Relaxed structures: I4/mcm Cr5B3(112) on R-3m Bi2GeTe4(0001)

2 cells of Cr5B3(112) on 6 of Bi2GeTe4(0001), with [1-10] along [10-10]; the film is strained by +4.3% and −1.8% in the plane and −0.2% along its normal. The learned potential PET-MAD placed the film on the substrate, for up to three pairs of terminations. DFT then relaxed up to 6 Å on each side of the interface, with the rest of the substrate held and the rest of the film rigid, and the same atoms of each slab alone.

The strained slab of I4/mcm Cr5B3(112) alone (48 B and 80 Cr atoms), relaxed in r2SCAN+rVV10:
128
Lattice="0 7.5043 0 -12.9978 0 0 0 0 25.6" pbc="T T F"
B -9.77 0.899 7.118
B -3.271 0.899 7.118
B -9.77 6.712 7.118
B -3.271 6.712 7.118
Cr -11.717 0.054 7.287
Cr -5.218 0.054 7.287
Cr -7.742 0.054 7.422
Cr -1.244 0.054 7.422
B -12.947 1.839 7.359
B -6.448 1.839 7.359
B -12.947 5.772 7.359
B -6.448 5.772 7.359
B -9.237 3.806 7.843
B -2.738 3.806 7.843
Cr -10.915 2.492 8.031
Cr -4.417 2.492 8.031
Cr -10.915 5.119 8.031
Cr -4.417 5.119 8.031
Cr -6.899 3.806 8.224
Cr -0.4 3.806 8.224
Cr -8.466 1.952 8.433
Cr -1.967 1.952 8.433
Cr -8.466 5.659 8.433
Cr -1.967 5.659 8.433
Cr -10.132 0.053 9.092
Cr -3.633 0.053 9.092
Cr -12.627 1.318 9.357
Cr -6.128 1.318 9.357
Cr -12.627 6.294 9.357
Cr -6.128 6.294 9.357
B -7.93 0.053 9.454
B -1.431 0.053 9.454
Cr -9.37 3.806 10.008
Cr -2.871 3.806 10.008
B -10.591 1.948 10.142
B -4.092 1.948 10.142
B -7.36 2.921 10.106
B -0.861 2.921 10.106
B -7.36 4.69 10.106
B -0.861 4.69 10.106
B -10.591 5.663 10.142
B -4.093 5.663 10.142
Cr -11.833 3.806 10.268
Cr -5.334 3.806 10.268
B -6.812 0.053 10.884
B -0.313 0.053 10.884
Cr -8.553 1.364 10.983
Cr -2.054 1.364 10.983
Cr -8.553 6.247 10.983
Cr -2.054 6.247 10.983
Cr -11.057 0.054 11.254
Cr -4.558 0.054 11.254
Cr -12.639 1.936 11.653
Cr -6.14 1.936 11.653
Cr -12.638 5.674 11.653
Cr -6.139 5.674 11.653
Cr -7.694 3.805 12.056
Cr -1.196 3.805 12.056
Cr -10.231 2.521 12.256
Cr -3.732 2.521 12.256
Cr -10.23 5.091 12.257
Cr -3.731 5.091 12.257
B -11.985 3.805 12.43
B -5.486 3.805 12.43
Cr -6.926 0.052 13
Cr -0.427 0.052 13
B -11.419 0.944 13.145
B -4.921 0.944 13.145
B -8.17 1.927 13.143
B -1.671 1.927 13.143
B -8.169 5.684 13.142
B -1.67 5.684 13.142
B -11.42 6.667 13.144
B -4.921 6.667 13.144
Cr -9.414 0.053 13.285
Cr -2.915 0.053 13.285
B -10.869 3.805 13.835
B -4.37 3.805 13.835
Cr -12.63 2.518 14.017
Cr -6.131 2.518 14.017
Cr -12.629 5.092 14.017
Cr -6.13 5.092 14.017
Cr -8.668 3.806 14.213
Cr -2.17 3.806 14.213
Cr -10.221 1.924 14.645
Cr -3.722 1.924 14.645
Cr -10.22 5.689 14.643
Cr -3.721 5.689 14.643
Cr -11.824 0.054 15.072
Cr -5.325 0.054 15.072
Cr -7.814 1.32 15.284
Cr -1.316 1.32 15.284
Cr -7.814 6.294 15.284
Cr -1.315 6.294 15.284
B -9.567 0.054 15.45
B -3.068 0.054 15.45
Cr -11.026 3.808 15.95
Cr -4.527 3.808 15.95
B -12.272 1.938 16.117
B -5.773 1.938 16.117
B -9.02 2.917 16.123
B -2.521 2.917 16.123
B -9.019 4.696 16.122
B -2.52 4.696 16.122
B -12.275 5.674 16.12
B -5.776 5.674 16.12
Cr -7.041 3.806 16.259
Cr -0.542 3.806 16.259
B -8.501 0.054 17.001
B -2.002 0.054 17.001
Cr -10.226 1.378 16.967
Cr -3.728 1.378 16.967
Cr -10.229 6.234 16.967
Cr -3.73 6.234 16.967
Cr -12.735 0.057 17.18
Cr -6.236 0.057 17.18
Cr -7.684 1.954 17.574
Cr -1.185 1.954 17.574
Cr -7.684 5.659 17.573
Cr -1.185 5.659 17.573
Cr -9.385 3.811 17.953
Cr -2.886 3.811 17.953
Cr -11.885 2.716 18.069
Cr -5.386 2.716 18.069
Cr -11.887 4.9 18.072
Cr -5.388 4.9 18.072
B -7.229 3.807 18.448
B -0.73 3.807 18.448
